Relaxed structures: amorphous Ta0.6Ge0.4O1.67N0.42 on 4H-SiC

The learned potential PET-MAD made the insulator by melting and quenching. DFT then relaxed each cell, the stacks only partly.

A periodic stack with two interfaces, and hydrogen caps where the channel is cut (C120Ge13H24N16O64Si120Ta20), relaxed in r2SCAN:
377
Lattice="9.2284 5.328 0 -9.2284 5.328 0 0 0 45.1246" pbc="T T T"
Si 1.521 2.694 0.028
Si 6.157 5.333 0.013
Si 0.035 5.353 0.043
Si 3.065 5.368 0.063
Si 1.551 8.021 0.074
Si 0.007 10.649 0.087
C -3.079 1.793 0.604
C 3.068 1.798 0.613
C -1.526 4.445 0.554
C 4.612 4.441 0.571
C -4.602 4.479 0.583
C -3.079 7.118 0.63
C 0.007 7.124 0.629
C -1.544 9.756 0.64
C 0.004 1.778 0.666
C -7.666 4.46 0.65
C 1.544 4.459 0.676
C 3.091 7.143 0.659
Si -3.075 1.781 2.502
Si -0.001 1.777 2.528
Si 3.075 1.776 2.508
Si -7.682 4.446 2.533
Si -1.538 4.436 2.49
Si 1.537 4.442 2.537
Si 4.616 4.436 2.501
Si -4.611 4.45 2.493
Si -3.078 7.106 2.509
Si 0 7.107 2.522
Si 3.08 7.113 2.531
Si -1.542 9.761 2.52
C -1.538 0.888 3.142
C 1.538 0.888 3.142
C -6.152 3.552 3.142
C -3.076 3.552 3.142
C 0 3.552 3.142
C 3.076 3.552 3.142
C 6.152 3.552 3.142
C -4.614 6.216 3.142
C -1.538 6.216 3.142
C 1.538 6.216 3.142
C 4.614 6.216 3.142
C 0 8.88 3.142
Si -1.538 0.888 5.036
Si 1.538 0.888 5.036
Si -6.152 3.552 5.036
Si -3.076 3.552 5.036
Si 0 3.552 5.036
Si 3.076 3.552 5.036
Si 6.152 3.552 5.036
Si -4.614 6.216 5.036
Si -1.538 6.216 5.036
Si 1.538 6.216 5.036
Si 4.614 6.216 5.036
Si 0 8.88 5.036
C -3.076 1.776 5.666
C 0 1.776 5.666
C 3.076 1.776 5.666
C -7.69 4.44 5.666
C -4.614 4.44 5.666
C -1.538 4.44 5.666
C 1.538 4.44 5.666
C 4.614 4.44 5.666
C 7.69 4.44 5.666
C -3.076 7.104 5.666
C 0 7.104 5.666
C 3.076 7.104 5.666
Si -3.076 1.776 7.554
Si 0 1.776 7.554
Si 3.076 1.776 7.554
Si -7.69 4.44 7.554
Si -4.614 4.44 7.554
Si -1.538 4.44 7.554
Si 1.538 4.44 7.554
Si 4.614 4.44 7.554
Si 7.69 4.44 7.554
Si -3.076 7.104 7.554
Si 0 7.104 7.554
Si 3.076 7.104 7.554
C 0 0 8.178
C -4.614 2.664 8.178
C -1.538 2.664 8.178
C 1.538 2.664 8.178
C 4.614 2.664 8.178
C -6.152 5.328 8.178
C -3.076 5.328 8.178
C 0 5.328 8.178
C 3.076 5.328 8.178
C 6.152 5.328 8.178
C -1.538 7.992 8.178
C 1.538 7.992 8.178
Si 0 0 10.071
Si -4.614 2.664 10.071
Si -1.538 2.664 10.071
Si 1.538 2.664 10.071
Si 4.614 2.664 10.071
Si -6.152 5.328 10.071
Si -3.076 5.328 10.071
Si 0 5.328 10.071
Si 3.076 5.328 10.071
Si 6.152 5.328 10.071
Si -1.538 7.992 10.071
Si 1.538 7.992 10.071
C -3.076 1.776 10.702
C 0 1.776 10.702
C 3.076 1.776 10.702
C -7.69 4.44 10.702
C -4.614 4.44 10.702
C -1.538 4.44 10.702
C 1.538 4.44 10.702
C 4.614 4.44 10.702
C 7.69 4.44 10.702
C -3.076 7.104 10.702
C 0 7.104 10.702
C 3.076 7.104 10.702
H -3.076 1.776 11.772
H 0 1.776 11.772
H 3.076 1.776 11.772
H -7.69 4.44 11.772
H -4.614 4.44 11.772
H -1.538 4.44 11.772
H 1.538 4.44 11.772
H 4.614 4.44 11.772
H 7.69 4.44 11.772
H -3.076 7.104 11.772
H 0 7.104 11.772
H 3.076 7.104 11.772
H -3.076 1.776 15.632
H 0 1.776 15.632
H 3.076 1.776 15.632
H -7.69 4.44 15.632
H -4.614 4.44 15.632
H -1.538 4.44 15.632
H 1.538 4.44 15.632
H 4.614 4.44 15.632
H 7.69 4.44 15.632
H -3.076 7.104 15.632
H 0 7.104 15.632
H 3.076 7.104 15.632
C -3.076 1.776 16.702
C 0 1.776 16.702
C 3.076 1.776 16.702
C -7.69 4.44 16.702
C -4.614 4.44 16.702
C -1.538 4.44 16.702
C 1.538 4.44 16.702
C 4.614 4.44 16.702
C 7.69 4.44 16.702
C -3.076 7.104 16.702
C 0 7.104 16.702
C 3.076 7.104 16.702
Si 0 0 17.333
Si -4.614 2.664 17.333
Si -1.538 2.664 17.333
Si 1.538 2.664 17.333
Si 4.614 2.664 17.333
Si -6.152 5.328 17.333
Si -3.076 5.328 17.333
Si 0 5.328 17.333
Si 3.076 5.328 17.333
Si 6.152 5.328 17.333
Si -1.538 7.992 17.333
Si 1.538 7.992 17.333
C 0 0 19.227
C -4.614 2.664 19.227
C -1.538 2.664 19.227
C 1.538 2.664 19.227
C 4.614 2.664 19.227
C -6.152 5.328 19.227
C -3.076 5.328 19.227
C 0 5.328 19.227
C 3.076 5.328 19.227
C 6.152 5.328 19.227
C -1.538 7.992 19.227
C 1.538 7.992 19.227
Si -3.076 1.776 19.85
Si 0 1.776 19.85
Si 3.076 1.776 19.85
Si -7.69 4.44 19.85
Si -4.614 4.44 19.85
Si -1.538 4.44 19.85
Si 1.538 4.44 19.85
Si 4.614 4.44 19.85
Si 7.69 4.44 19.85
Si -3.076 7.104 19.85
Si 0 7.104 19.85
Si 3.076 7.104 19.85
C -3.076 1.776 21.738
C 0 1.776 21.738
C 3.076 1.776 21.738
C -7.69 4.44 21.738
C -4.614 4.44 21.738
C -1.538 4.44 21.738
C 1.538 4.44 21.738
C 4.614 4.44 21.738
C 7.69 4.44 21.738
C -3.076 7.104 21.738
C 0 7.104 21.738
C 3.076 7.104 21.738
Si -1.538 0.888 22.369
Si 1.538 0.888 22.369
Si -6.152 3.552 22.369
Si -3.076 3.552 22.369
Si 0 3.552 22.369
Si 3.076 3.552 22.369
Si 6.152 3.552 22.369
Si -4.614 6.216 22.369
Si -1.538 6.216 22.369
Si 1.538 6.216 22.369
Si 4.614 6.216 22.369
Si 0 8.88 22.369
C -1.538 0.888 24.262
C 1.538 0.888 24.262
C -6.152 3.552 24.262
C -3.076 3.552 24.262
C 0 3.552 24.262
C 3.076 3.552 24.262
C 6.152 3.552 24.262
C -4.614 6.216 24.262
C -1.538 6.216 24.262
C 1.538 6.216 24.262
C 4.614 6.216 24.262
C 0 8.88 24.262
Si -0.002 1.764 24.9
Si -4.622 4.442 24.883
Si -1.526 4.44 24.903
Si 1.532 4.447 24.89
Si 4.618 4.425 24.91
Si -6.15 7.1 24.901
Si -3.079 7.104 24.876
Si -0.001 7.104 24.9
Si 3.075 7.098 24.891
Si 6.151 7.099 24.89
Si -1.537 9.765 24.877
Si 1.532 9.769 24.875
C -3.077 7.087 26.738
C -1.546 9.75 26.742
C 1.522 9.763 26.726
C -0.006 1.74 26.8
C -4.635 4.449 26.772
C -1.512 4.438 26.815
C 4.625 4.39 26.832
C 1.527 4.451 26.765
C -6.157 7.088 26.805
C -0.005 7.12 26.8
C 3.074 7.082 26.777
C 6.144 7.094 26.782
Si -3.072 5.322 27.336
Si -4.643 2.681 27.369
Si -1.52 2.654 27.402
Si 1.524 2.66 27.356
Si -6.202 5.303 27.387
Si 3.089 5.302 27.402
Si 6.17 5.287 27.379
Si -1.563 7.987 27.369
Si 1.552 8.008 27.392
Si -0.017 10.594 27.439
Si 0.019 5.377 27.475
Si -4.6 7.912 27.472
O 1.493 2.785 28.976
O -6.369 5.185 29.038
O 3.076 5.156 29.039
O -3.051 5.4 28.964
O -1.702 8.029 29.011
O 1.67 8.157 28.991
O -1.594 2.581 29.059
N -4.484 2.655 29.081
N 6.339 5.319 29.148
O -4.494 7.625 29.107
N -0.052 10.319 29.147
N 0.252 5.478 29.23
Ge 6.195 7.066 29.621
Ge 1.65 4.371 29.746
Ta 1.535 9.733 30.221
Ta -1.631 9.631 30.315
Ta -3.562 6.482 30.421
Ge -4.862 3.325 30.718
Ge -0.188 6.571 30.689
O -0.03 8.398 30.972
O -4.353 4.947 31.194
O -3.505 2.155 31.329
O -2.617 8.102 31.276
O 2.775 8.578 31.321
N 1.862 3.782 31.4
N -1.769 5.818 31.365
O 8.356 5.692 31.505
O -7.41 5.927 31.475
O 1.054 6.104 31.841
Ge 2.421 2.151 32.014
N -4.984 7.507 32.037
O 6.101 4.953 32.077
O -1.282 2.907 32.402
Ta -2.029 1.209 32.7
Ge -1.71 4.608 32.678
Ta -3.643 8.494 32.871
Ta 1.41 4.706 33.126
O 1.9 2.886 33.613
O -3.118 4.318 33.738
O -0.337 4.863 33.779
O 5.603 6.939 34.077
O -2.925 7.236 34.132
O 3.227 8.712 34.148
O 2.44 5.988 34.167
N 7.944 5.815 34.41
O 5.294 4.289 34.481
Ta -4.296 3.642 35.013
Ta 2.076 7.561 35.115
O 0.456 8.599 35.1
Ta 6.034 5.67 35.413
Ge -0.086 10.275 35.446
Ge -3.191 6.566 35.737
N -4.497 5.295 35.897
O -1.559 6.016 36.123
O 3.497 2.405 36.153
O -7.87 5.553 36.203
O -3.147 2.594 36.329
O 3.369 7.817 36.46
O 7.643 4.67 36.595
O 1.382 6.144 36.623
O 4.707 5.576 36.741
O -0.68 3.729 36.824
O -3.158 7.817 37.004
Ta -6.282 6.39 37.085
Ta -0.231 5.546 37.404
Ge -2.112 3.194 37.615
Ta 3.369 6.284 37.98
Ta -1.946 8.768 38.074
O 1.896 2.04 38.366
O -5.034 5.893 38.497
O -0.847 7.132 38.462
O -1.751 1.785 38.607
O -2.618 4.536 38.643
O 3.021 4.665 38.813
O 2.037 7.481 38.839
O 0.438 4.569 38.912
O -0.35 9.499 38.918
O 4.74 6.875 39.042
O 6.137 4.414 39.191
Ta 1.748 3.389 39.7
Ge -3.867 5.337 39.676
Ta 6.438 6.225 39.862
Ta 0.705 8.256 39.899
O 0.333 2.433 40.756
N -3.231 6.693 40.843
O 3.105 2.142 40.916
O 1.414 9.608 41.034
N -4.802 4.617 41.074
O 7.701 5.591 41.119
O -3.375 2.044 41.235
N 1.635 4.596 41.341
N 0.037 7.091 41.252
O 3.035 7.285 41.368
O -1.301 4.652 41.497
Ge -4.767 2.973 41.77
Ta -1.75 6.391 42.069
Ta -5.074 6.528 42.06
Ta 0.066 3.494 42.245
Ta 1.733 6.219 42.243
Ge -7.759 4.513 42.758
Ge 7.749 6.049 42.8
N -1.353 2.474 43.345
N -6.274 5.399 43.325
O -3.035 5.516 43.423
O -4.647 2.767 43.491
O 1.39 2.84 43.538
O 6.286 5.346 43.501
O 0.128 5.412 43.491
O -4.691 7.774 43.456
O -1.592 7.787 43.465
O 1.545 8.139 43.52
N -0.012 10.541 43.485
O 2.915 5.549 43.587
Si -1.517 2.64 45.079
Si -4.611 2.701 45.106
Si -6.149 5.366 45.086
Si -3.064 5.368 45.068
Si -4.618 7.977 45.102
Si -1.548 7.98 45.092

A periodic stack with two interfaces, and hydrogen caps where the channel is cut (C120Ge13H24N16O64Si120Ta20), relaxed in r2SCAN:
377
Lattice="9.2284 5.328 0 -9.2284 5.328 0 0 0 46.1857" pbc="T T T"
Si -4.597 2.661 -0.001
Si -6.132 5.302 0.026
Si 1.566 7.981 0.031
Si -3.059 5.286 0.07
Si 3.084 5.327 0.088
Si 0.036 5.287 0.16
C 0.021 1.778 0.564
C -1.527 4.383 0.644
C 4.634 4.424 0.621
C -6.123 7.091 0.574
C -3.059 7.081 0.567
C 0.035 7.088 0.65
C 3.103 7.109 0.642
C 6.164 7.071 0.585
C -1.512 9.704 0.562
C 1.539 9.763 0.628
C -4.6 4.423 0.665
C 1.572 4.417 0.713
Si 0.002 1.781 2.484
Si -4.612 4.436 2.53
Si -1.539 4.418 2.524
Si 4.621 4.434 2.507
Si -6.144 7.103 2.487
Si -3.075 7.105 2.485
Si 0.004 7.11 2.525
Si 3.083 7.107 2.524
Si 6.154 7.098 2.495
Si -1.532 9.748 2.482
Si 1.534 9.769 2.513
Si 1.546 4.431 2.553
C -1.538 0.888 3.142
C 1.538 0.888 3.142
C -6.152 3.552 3.142
C -3.076 3.552 3.142
C 0 3.552 3.142
C 3.076 3.552 3.142
C 6.152 3.552 3.142
C -4.614 6.216 3.142
C -1.538 6.216 3.142
C 1.538 6.216 3.142
C 4.614 6.216 3.142
C 0 8.88 3.142
Si -1.538 0.888 5.036
Si 1.538 0.888 5.036
Si -6.152 3.552 5.036
Si -3.076 3.552 5.036
Si 0 3.552 5.036
Si 3.076 3.552 5.036
Si 6.152 3.552 5.036
Si -4.614 6.216 5.036
Si -1.538 6.216 5.036
Si 1.538 6.216 5.036
Si 4.614 6.216 5.036
Si 0 8.88 5.036
C -3.076 1.776 5.666
C 0 1.776 5.666
C 3.076 1.776 5.666
C -7.69 4.44 5.666
C -4.614 4.44 5.666
C -1.538 4.44 5.666
C 1.538 4.44 5.666
C 4.614 4.44 5.666
C 7.69 4.44 5.666
C -3.076 7.104 5.666
C 0 7.104 5.666
C 3.076 7.104 5.666
Si -3.076 1.776 7.554
Si 0 1.776 7.554
Si 3.076 1.776 7.554
Si -7.69 4.44 7.554
Si -4.614 4.44 7.554
Si -1.538 4.44 7.554
Si 1.538 4.44 7.554
Si 4.614 4.44 7.554
Si 7.69 4.44 7.554
Si -3.076 7.104 7.554
Si 0 7.104 7.554
Si 3.076 7.104 7.554
C 0 0 8.178
C -4.614 2.664 8.178
C -1.538 2.664 8.178
C 1.538 2.664 8.178
C 4.614 2.664 8.178
C -6.152 5.328 8.178
C -3.076 5.328 8.178
C 0 5.328 8.178
C 3.076 5.328 8.178
C 6.152 5.328 8.178
C -1.538 7.992 8.178
C 1.538 7.992 8.178
Si 0 0 10.071
Si -4.614 2.664 10.071
Si -1.538 2.664 10.071
Si 1.538 2.664 10.071
Si 4.614 2.664 10.071
Si -6.152 5.328 10.071
Si -3.076 5.328 10.071
Si 0 5.328 10.071
Si 3.076 5.328 10.071
Si 6.152 5.328 10.071
Si -1.538 7.992 10.071
Si 1.538 7.992 10.071
C -3.076 1.776 10.702
C 0 1.776 10.702
C 3.076 1.776 10.702
C -7.69 4.44 10.702
C -4.614 4.44 10.702
C -1.538 4.44 10.702
C 1.538 4.44 10.702
C 4.614 4.44 10.702
C 7.69 4.44 10.702
C -3.076 7.104 10.702
C 0 7.104 10.702
C 3.076 7.104 10.702
H -3.076 1.776 11.772
H 0 1.776 11.772
H 3.076 1.776 11.772
H -7.69 4.44 11.772
H -4.614 4.44 11.772
H -1.538 4.44 11.772
H 1.538 4.44 11.772
H 4.614 4.44 11.772
H 7.69 4.44 11.772
H -3.076 7.104 11.772
H 0 7.104 11.772
H 3.076 7.104 11.772
H -3.076 1.776 15.632
H 0 1.776 15.632
H 3.076 1.776 15.632
H -7.69 4.44 15.632
H -4.614 4.44 15.632
H -1.538 4.44 15.632
H 1.538 4.44 15.632
H 4.614 4.44 15.632
H 7.69 4.44 15.632
H -3.076 7.104 15.632
H 0 7.104 15.632
H 3.076 7.104 15.632
C -3.076 1.776 16.702
C 0 1.776 16.702
C 3.076 1.776 16.702
C -7.69 4.44 16.702
C -4.614 4.44 16.702
C -1.538 4.44 16.702
C 1.538 4.44 16.702
C 4.614 4.44 16.702
C 7.69 4.44 16.702
C -3.076 7.104 16.702
C 0 7.104 16.702
C 3.076 7.104 16.702
Si 0 0 17.333
Si -4.614 2.664 17.333
Si -1.538 2.664 17.333
Si 1.538 2.664 17.333
Si 4.614 2.664 17.333
Si -6.152 5.328 17.333
Si -3.076 5.328 17.333
Si 0 5.328 17.333
Si 3.076 5.328 17.333
Si 6.152 5.328 17.333
Si -1.538 7.992 17.333
Si 1.538 7.992 17.333
C 0 0 19.227
C -4.614 2.664 19.227
C -1.538 2.664 19.227
C 1.538 2.664 19.227
C 4.614 2.664 19.227
C -6.152 5.328 19.227
C -3.076 5.328 19.227
C 0 5.328 19.227
C 3.076 5.328 19.227
C 6.152 5.328 19.227
C -1.538 7.992 19.227
C 1.538 7.992 19.227
Si -3.076 1.776 19.85
Si 0 1.776 19.85
Si 3.076 1.776 19.85
Si -7.69 4.44 19.85
Si -4.614 4.44 19.85
Si -1.538 4.44 19.85
Si 1.538 4.44 19.85
Si 4.614 4.44 19.85
Si 7.69 4.44 19.85
Si -3.076 7.104 19.85
Si 0 7.104 19.85
Si 3.076 7.104 19.85
C -3.076 1.776 21.738
C 0 1.776 21.738
C 3.076 1.776 21.738
C -7.69 4.44 21.738
C -4.614 4.44 21.738
C -1.538 4.44 21.738
C 1.538 4.44 21.738
C 4.614 4.44 21.738
C 7.69 4.44 21.738
C -3.076 7.104 21.738
C 0 7.104 21.738
C 3.076 7.104 21.738
Si -1.538 0.888 22.369
Si 1.538 0.888 22.369
Si -6.152 3.552 22.369
Si -3.076 3.552 22.369
Si 0 3.552 22.369
Si 3.076 3.552 22.369
Si 6.152 3.552 22.369
Si -4.614 6.216 22.369
Si -1.538 6.216 22.369
Si 1.538 6.216 22.369
Si 4.614 6.216 22.369
Si 0 8.88 22.369
C -1.538 0.888 24.262
C 1.538 0.888 24.262
C -6.152 3.552 24.262
C -3.076 3.552 24.262
C 0 3.552 24.262
C 3.076 3.552 24.262
C 6.152 3.552 24.262
C -4.614 6.216 24.262
C -1.538 6.216 24.262
C 1.538 6.216 24.262
C 4.614 6.216 24.262
C 0 8.88 24.262
Si -3.084 1.782 24.919
Si 0 1.782 24.87
Si 3.069 1.778 24.869
Si -4.618 4.441 24.88
Si -1.538 4.439 24.877
Si 1.541 4.447 24.909
Si 4.614 4.439 24.92
Si -3.083 7.104 24.879
Si -0.003 7.108 24.892
Si 3.074 7.104 24.935
Si -1.535 9.765 24.885
Si 1.527 9.77 24.859
C -0.015 1.811 26.733
C 3.036 1.792 26.733
C -3.107 7.109 26.745
C 1.492 9.786 26.717
C -1.55 4.446 26.753
C 7.691 4.45 26.768
C -4.646 4.457 26.764
C 1.536 4.472 26.827
C -0.02 7.123 26.776
C -3.106 1.802 26.869
C 4.61 4.442 26.854
C 3.055 7.119 26.898
Si -6.225 5.341 27.3
Si -0.016 0.053 27.359
Si -1.527 2.685 27.39
Si 1.518 2.687 27.398
Si -3.088 5.335 27.354
Si 6.178 5.324 27.407
Si -0.027 5.351 27.381
Si -4.651 7.954 27.404
Si -1.584 7.996 27.403
Si 1.48 8.045 27.412
Si -4.65 2.724 27.506
Si 3.075 5.327 27.527
O 0.051 0.221 28.998
O -1.308 2.674 29.041
O 6.431 5.292 29.034
O -0.214 5.382 29.014
O -4.809 7.769 29.024
O 1.327 8.317 29.028
N 1.531 2.615 29.132
N -6.301 5.328 29.062
N -3.085 5.281 29.099
N -1.739 7.851 29.099
O -4.708 3.001 29.169
O 3.099 5.284 29.174
Ge -4.671 4.732 29.692
Ge 2.96 1.75 29.926
Ta -1.563 6.301 30.02
Ta -0.019 2.186 30.335
Ta 1.149 9.688 30.364
Ta 6.829 5.005 30.836
Ge 3.443 4.997 30.877
O -0.557 9.495 31.023
O 1.415 0.927 31.066
O -5.111 5.946 31.099
O 5.024 5.632 31.218
O 3.545 3.121 31.275
O -0.202 6.899 31.32
O 0.127 3.621 31.532
N -1.46 1.203 31.644
O -2.684 6.253 31.711
O 1.999 8.634 31.733
O -2.999 8.873 31.923
N 2.252 5.6 32.077
Ta -4.085 7.373 32.109
Ta 0.933 7.232 32.632
Ge 1.096 4.402 32.829
Ge -1.429 1.369 33.437
O 0.347 5.725 33.755
O 0.017 8.509 33.791
O -1.322 3.049 33.895
N 1.692 3.108 33.914
N -4.594 7.386 33.999
O 6.447 5.916 34.235
O 0.023 0.683 34.474
O -2.61 5.342 34.588
Ge 3.308 3.104 34.772
O 4.073 4.624 35.145
Ge -3.964 6.213 35.234
Ge 0.869 2.157 35.288
O -5.233 5.008 35.37
Ta 0.214 9.33 35.512
Ta -1.912 3.848 35.597
Ta 5.175 6.142 35.699
O 1.922 8.856 35.681
N -3.487 2.811 35.816
O 2.501 2.074 36.037
O -0.318 2.921 36.282
O 3.586 6.988 36.383
Ta -5.428 3.573 36.567
O -0.704 8.036 36.563
O -3.564 7.064 36.729
O -8.983 5.311 36.967
O -1.619 5.258 37.012
O 6.088 5.423 37.107
Ta -1.87 6.993 37.681
O -4.274 4.213 37.881
O -6.656 4.323 38.169
Ge -8.287 5.007 38.552
Ge 6.244 5.035 38.831
O -2.469 8.69 38.782
O 7.541 6.056 39.416
O 0.996 1.147 39.5
N -1.252 6.512 39.524
O 0.129 9.194 39.568
Ta -5.042 4.337 39.66
O 4.811 5.461 39.663
O -1.009 3.404 39.929
O 3.864 7.892 40
O -3.348 4.851 40.105
Ge -1.639 4.978 40.447
O -5.952 5.796 40.384
Ge -1.542 1.917 40.717
Ta -1.135 8.205 40.712
Ta 1.688 1.031 41.307
Ta 4.502 6.513 41.323
O -2.818 7.966 41.634
N -3.039 2.058 41.768
O -0.262 1.457 41.902
N 0.038 7.539 41.923
O 2.412 2.551 41.984
O -7.457 4.731 42.266
N 4.297 4.75 42.278
N -1.688 4.969 42.276
O -4.678 4.184 42.377
O 7.448 4.792 42.379
O 3.154 7.277 42.379
O 1.191 5.11 42.54
Ta 5.763 3.776 43.081
Ta -0.443 6.192 43.186
Ta -3.031 3.739 43.289
Ta 2.566 4.107 43.265
Ta 2.901 8.956 43.369
Ge 7.896 6.095 43.546
N -1.731 2.464 44.29
N 4.715 2.876 44.362
O -1.387 7.562 44.434
O -0.025 0.073 44.513
O -4.609 2.835 44.524
O 1.706 2.907 44.544
O 6.313 5.221 44.506
O -6.126 5.103 44.593
O -3.008 5.061 44.619
O 1.675 8.046 44.57
O 0.048 5.253 44.745
O 2.993 5.331 44.657
Si -1.535 2.614 46.077
Si -1.486 7.881 46.076
Si -4.591 7.99 46.07
Si 1.582 2.685 46.163
Si -9.211 5.319 46.159
Si 6.171 5.278 46.179
